Relaxed surfaces of Sc2GeTe4 (C2/m)

Miller indices refer to the conventional cell with roughly a = 15.6 Å, b = 4.2 Å, c = 7.2 Å, beta = 116.0°. A slab's termination, or an adsorbate's site, needn't be the most stable one. Unless it was free, the lattice is the bulk crystal's, which may come from another functional.

A (100) slab (4 Ge, 8 Sc and 16 Te atoms), relaxed in r2SCAN+rVV10:
28
Lattice="7.2096 0 0 0 8.2787 0 0 0 28.7262" pbc="T T F"
Ge 0.009 0 7.881
Te 2.462 0 9.112
Te 2.494 4.139 9.106
Te 6.123 2.062 9.312
Te 6.123 6.217 9.312
Sc 3.573 2.125 10.792
Sc 3.573 6.154 10.792
Sc 0.305 4.139 10.927
Sc 0.18 0 11.112
Te 4.857 0 12.545
Te 4.962 4.139 12.475
Te 1.34 2.087 12.681
Te 1.34 6.192 12.681
Ge 3.798 2.069 14.363
Ge 3.798 6.21 14.363
Te 6.256 2.087 16.045
Te 6.256 6.192 16.045
Te 2.739 0 16.181
Te 2.634 4.139 16.251
Sc 0.207 0 17.614
Sc 0.082 4.139 17.799
Sc 4.023 2.125 17.934
Sc 4.023 6.154 17.934
Te 1.473 2.062 19.414
Te 1.473 6.217 19.414
Te 5.134 0 19.614
Te 5.102 4.139 19.62
Ge 0.378 0 20.845

A (11-1) slab (4 Ge, 8 Sc and 16 Te atoms), relaxed in r2SCAN+rVV10:
28
Lattice="7.982 0 0 -3.8273 7.2007 0 0 0 28.1167" pbc="T T F"
Te -0.791 2.803 7.296
Te 1.174 6.746 7.291
Ge 7.442 0.249 8.362
Sc 4.912 2.007 8.841
Sc -0.71 5.195 8.888
Te 2.554 0.753 9.92
Te 4.587 4.591 9.864
Te 6.523 0.91 10.994
Te 0.746 4.426 11.12
Ge 1.207 1.666 12.237
Sc -1.927 3.701 12.164
Sc 0.269 6.998 12.297
Te 3.752 2.508 13.482
Te -2.333 6.24 13.458
Te -0.532 2.773 14.635
Te 1.726 6.241 14.659
Sc -0.876 5.484 15.82
Ge 2.013 3.614 15.88
Sc 5.147 1.579 15.953
Te 2.474 0.855 16.997
Te 4.679 4.371 17.123
Te 0.666 4.528 18.197
Te 6.615 0.69 18.252
Sc 3.93 0.086 19.229
Sc -1.692 3.274 19.276
Ge 3.76 5.032 19.755
Te 4.011 2.478 20.82
Te -1.782 5.736 20.826

A (20-1) slab (3 Ge, 6 Sc and 12 Te atoms), relaxed in r2SCAN+rVV10:
21
Lattice="4.1394 0 0 2.0697 7.8877 0 0 0 31.2488" pbc="T T F"
Te 4.14 6.703 7.317
Te 4.14 2.706 7.926
Sc 2.07 4.697 8.028
Ge 2.071 7.8 9.137
Te 2.07 5.219 10.776
Sc 4.14 3.16 10.869
Te 2.07 1.066 11.138
Te 4.14 3.305 13.779
Sc 2.07 1.146 14.075
Te 2.07 7.066 14.297
Ge 2.07 4.416 15.624
Te 2.069 1.766 16.952
Sc 2.069 7.687 17.174
Te 4.139 5.527 17.47
Te 2.07 7.767 20.111
Sc 4.139 5.673 20.38
Te 2.07 3.613 20.473
Ge 2.068 1.033 22.112
Sc 2.069 4.135 23.221
Te 4.139 6.127 23.323
Te 4.139 2.129 23.931

A (111) slab (8 Ge, 16 Sc and 32 Te atoms), relaxed in r2SCAN+rVV10:
56
Lattice="8.3134 0 0 -3.8561 15.4914 0 0 0 27.7155" pbc="T T F"
Ge -0.02 0.231 7.774
Te -1.777 10.618 8.405
Te 2.171 10.468 8.507
Te 4.096 2.674 8.607
Te 0.073 2.792 8.718
Sc 0.287 12.506 9.035
Te 2.418 14.511 9.239
Sc 2.291 4.804 9.257
Te -0.018 6.528 9.345
Te 4.287 6.746 9.31
Te -1.953 14.454 9.323
Sc 6.103 4.544 9.425
Sc 4.301 12.174 9.357
Ge 0.057 9.416 10.188
Ge 2.231 1.806 10.552
Te 0.194 12.129 11.84
Te 2.134 4.305 12.061
Te 4.38 11.94 12.103
Te 6.28 4.191 12.165
Sc 4.322 6.456 12.197
Sc 2.404 14.15 12.204
Sc -0.059 6.309 12.355
Sc -1.97 14.061 12.383
Te -0.086 0.674 12.518
Te -1.989 8.433 12.51
Te 4.082 0.554 12.588
Te 2.107 8.286 12.554
Ge 2.141 10.89 13.781
Ge 4.175 3.332 13.935
Te 2.234 13.668 15.128
Te -0.008 5.789 15.206
Te 4.209 5.936 15.162
Te -1.911 13.548 15.197
Sc -0.028 0.161 15.333
Sc -1.938 7.913 15.361
Sc 3.912 0.072 15.512
Sc 1.994 7.766 15.518
Te 1.936 2.283 15.613
Te 0.037 10.031 15.551
Te 4.183 9.917 15.655
Te 6.122 2.093 15.875
Ge 4.085 12.416 17.164
Ge 6.259 4.806 17.528
Sc 0.213 9.678 18.29
Sc 2.015 2.048 18.358
Te 2.029 7.476 18.406
Te 6.334 7.694 18.371
Te 4.413 15.26 18.393
Sc 4.026 9.418 18.459
Te 0.042 15.203 18.476
Sc 6.029 1.716 18.68
Te -2.071 11.43 18.997
Te 2.22 11.548 19.109
Te 4.145 3.754 19.209
Te -0.22 3.604 19.31
Ge -1.977 13.991 19.942

A (11-3) slab (6 Ge, 12 Sc and 24 Te atoms), relaxed in r2SCAN+rVV10:
42
Lattice="7.982 0 0 -1.6807 12.9027 0 0 0 27.7496" pbc="T T F"
Te 5.285 8.095 7.508
Te 5.343 2.565 8.2
Sc 5.019 5.34 8.376
Ge 3.592 9.96 8.812
Te 5.782 11.551 9.278
Te 2.484 5.303 9.441
Sc 3.127 2.538 9.981
Sc 6.162 8.722 10.148
Te 1.577 12.551 10.069
Te 6.681 5.933 10.514
Ge 5.81 0.699 10.603
Te 0.597 2.258 11.418
Te 3.583 8.778 11.367
Sc 3.983 5.901 11.83
Sc -0.633 12.301 11.971
Te -0.217 9.476 12.34
Te 4.488 3.012 12.441
Ge 7.066 4.295 12.897
Te 4.726 12.284 13.322
Te 1.662 5.708 13.491
Sc 5.158 9.521 13.76
Sc 2.027 2.731 13.989
Te 5.524 6.544 14.259
Te 0.779 12.87 14.428
Ge 0.119 7.957 14.852
Te 2.698 9.239 15.308
Te 7.403 2.775 15.41
Sc 6.138 12.853 15.778
Sc 3.203 6.35 15.92
Te 6.588 9.994 16.331
Te 3.603 3.474 16.383
Ge 1.376 11.553 17.147
Te 0.505 6.318 17.235
Sc 1.023 3.53 17.602
Te 3.928 12.603 17.68
Sc 4.059 9.713 17.769
Te 4.702 6.949 18.308
Te 1.403 0.701 18.471
Ge 3.594 2.292 18.937
Sc 2.167 6.912 19.374
Te 1.843 9.686 19.55
Te 1.901 4.156 20.242

A (40-1) slab (8 Ge, 16 Sc and 32 Te atoms), relaxed in r2SCAN+rVV10:
56
Lattice="8.2787 0 0 2.0697 12.9983 0 0 0 30.2374" pbc="T T F"
Te 4.15 3.168 7.618
Te 8.273 3.138 7.716
Ge 8.277 0.377 7.759
Sc 2.152 4.849 8.737
Sc 6.131 4.864 8.769
Te 8.288 6.852 8.959
Te 4.131 6.979 9.074
Te 2.044 0.102 9.572
Te 6.233 0.097 9.573
Sc 4.142 2.071 10.271
Sc 8.275 2.089 10.522
Ge 2.053 6.932 11.183
Ge 6.196 6.958 11.217
Te 2.06 9.846 11.33
Te 2.108 3.856 11.365
Te 6.17 3.851 11.379
Te 6.212 9.867 11.351
Sc 4.109 11.654 12.161
Sc 8.304 11.662 12.171
Te 4.135 0.669 12.867
Te 8.28 0.705 13.053
Te 4.142 6.933 13.412
Te 8.27 6.94 13.443
Sc 2.067 8.948 14.171
Sc 6.205 8.953 14.186
Te 4.134 10.8 14.945
Te 8.278 10.799 14.952
Ge 2.093 0.788 15.118
Ge 6.186 0.787 15.119
Te 2.07 3.774 15.286
Te 6.214 3.774 15.293
Sc 4.144 5.621 16.052
Sc 8.282 5.626 16.067
Te 2.078 7.634 16.794
Te 6.206 7.641 16.825
Te 8.277 0.871 17.184
Te 4.144 0.907 17.37
Sc 2.044 2.912 18.066
Sc 6.24 2.92 18.077
Te 4.137 4.706 18.887
Te 8.289 4.727 18.907
Te 4.178 10.722 18.858
Te 8.241 10.717 18.873
Ge 4.153 7.615 19.021
Ge 8.296 7.642 19.054
Sc 2.074 12.484 19.716
Sc 6.206 12.502 19.967
Te 2.045 1.478 20.664
Te 6.235 1.474 20.665
Te 6.218 7.595 21.163
Te 2.06 7.721 21.278
Sc 4.218 9.71 21.468
Sc 8.197 9.724 21.5
Ge 8.281 1.199 22.479
Te 2.075 11.435 22.521
Te 6.199 11.406 22.619

A (110) slab (4 Ge, 8 Sc and 16 Te atoms), relaxed in r2SCAN+rVV10:
28
Lattice="7.2096 0 0 -3.4116 7.2163 0 0 0 29.6932" pbc="T T F"
Te 6.077 1.256 7.394
Te 1.484 4.252 8.003
Sc 3.726 2.506 8.33
Ge 3.358 6.155 8.792
Te 2.435 0.364 9.435
Sc 0.257 2.294 9.784
Te 4.994 3.704 10.489
Te 2.687 7.159 11.339
Sc 3.568 1.385 11.868
Te 1.334 3.224 12.327
Ge 3.75 4.845 12.87
Te -0.956 6.43 13.375
Sc 0.25 1.059 13.874
Te 4.912 2.427 14.309
Te 2.684 6.069 15.384
Sc 3.548 0.222 15.819
Te 1.343 2.066 16.319
Ge 3.846 3.652 16.823
Te -0.948 5.273 17.366
Sc -3.182 7.111 17.825
Te 4.909 1.338 18.354
Te 2.602 4.793 19.204
Sc 0.129 6.202 19.91
Te 1.363 0.916 20.258
Ge 4.238 2.342 20.901
Sc 3.87 5.991 21.363
Te -1.098 4.245 21.69
Te 4.93 0.024 22.299

A (112) slab (5 Ge, 10 Sc and 20 Te atoms), relaxed in r2SCAN+rVV10:
35
Lattice="7.982 0 0 0.9348 10.9381 0 0 0 26.3067" pbc="T T F"
Te 7.67 8.526 7.478
Te 1.994 3.531 7.999
Sc 8.448 5.893 8.265
Ge 5.257 9.328 8.482
Te 6.005 4.675 8.602
Sc 7.614 2.357 9.091
Te 2.102 10.86 9.195
Te 5.241 0.783 9.646
Sc 7.936 9.33 10.346
Ge 2.539 1.981 10.406
Te 1.276 6.8 10.744
Te 5.217 8.026 10.894
Sc 6.577 5.507 11.328
Te 8.096 2.974 11.863
Te 4.269 4.072 12.206
Sc 5.666 1.477 12.675
Te 8.21 10.094 13.1
Te 3.133 0.277 13.207
Ge 1.681 5.185 13.153
Sc 5.677 8.894 13.632
Te 7.075 6.298 14.101
Te 3.247 7.397 14.444
Sc 4.767 4.864 14.979
Te 6.127 2.345 15.413
Te 2.085 3.571 15.563
Ge 0.822 8.39 15.9
Sc 3.408 1.041 15.96
Te 6.102 9.588 16.66
Te 2.194 10.449 17.112
Sc 3.73 8.014 17.215
Te 5.339 5.696 17.705
Ge 6.087 1.043 17.825
Sc 2.895 4.478 18.042
Te 1.367 6.84 18.308
Te 3.674 1.845 18.829
